Relaxed crystal structures

RbNaPrNbO5 (P4/nmm), relaxed in r2SCAN:
{"group": "P4/nmm", "origin": 2, "cell": {"a": 5.808, "c": 8.296}, "sites": [["Rb", "2a", 0.75, 0.25, 0], ["Na", "2c", 0.25, 0.25, 0.2414], ["Pr", "2b", 0.75, 0.25, 0.5], ["Nb", "2c", 0.25, 0.25, 0.7422], ["O", "2c", 0.25, 0.25, 0.9632], ["O", "8j", 0.0215, 0.0215, 0.6729]]}

RbNaSmNbO5 (P4/nmm), relaxed in r2SCAN:
{"group": "P4/nmm", "origin": 2, "cell": {"a": 5.729, "c": 8.266}, "sites": [["Rb", "2a", 0.75, 0.25, 0], ["Na", "2c", 0.25, 0.25, 0.2422], ["Sm", "2b", 0.75, 0.25, 0.5], ["Nb", "2c", 0.25, 0.25, 0.7381], ["O", "2c", 0.25, 0.25, 0.9604], ["O", "8j", 0.0193, 0.0193, 0.6677]]}

RbNaSmTaO5 (P4/nmm), relaxed in r2SCAN:
{"group": "P4/nmm", "origin": 2, "cell": {"a": 5.734, "c": 8.264}, "sites": [["Rb", "2a", 0.75, 0.25, 0], ["Na", "2c", 0.25, 0.25, 0.2419], ["Sm", "2b", 0.75, 0.25, 0.5], ["Ta", "2c", 0.25, 0.25, 0.7374], ["O", "2c", 0.25, 0.25, 0.9601], ["O", "8j", 0.0195, 0.0195, 0.6678]]}

KLiSmTaO5 (P4/nmm), relaxed in r2SCAN:
{"group": "P4/nmm", "origin": 2, "cell": {"a": 5.591, "c": 7.83}, "sites": [["K", "2a", 0.75, 0.25, 0], ["Li", "2c", 0.25, 0.25, 0.2407], ["Sm", "2b", 0.75, 0.25, 0.5], ["Ta", "2c", 0.25, 0.25, 0.7536], ["O", "2c", 0.25, 0.25, 0.9877], ["O", "8j", 0.013, 0.013, 0.6809]]}
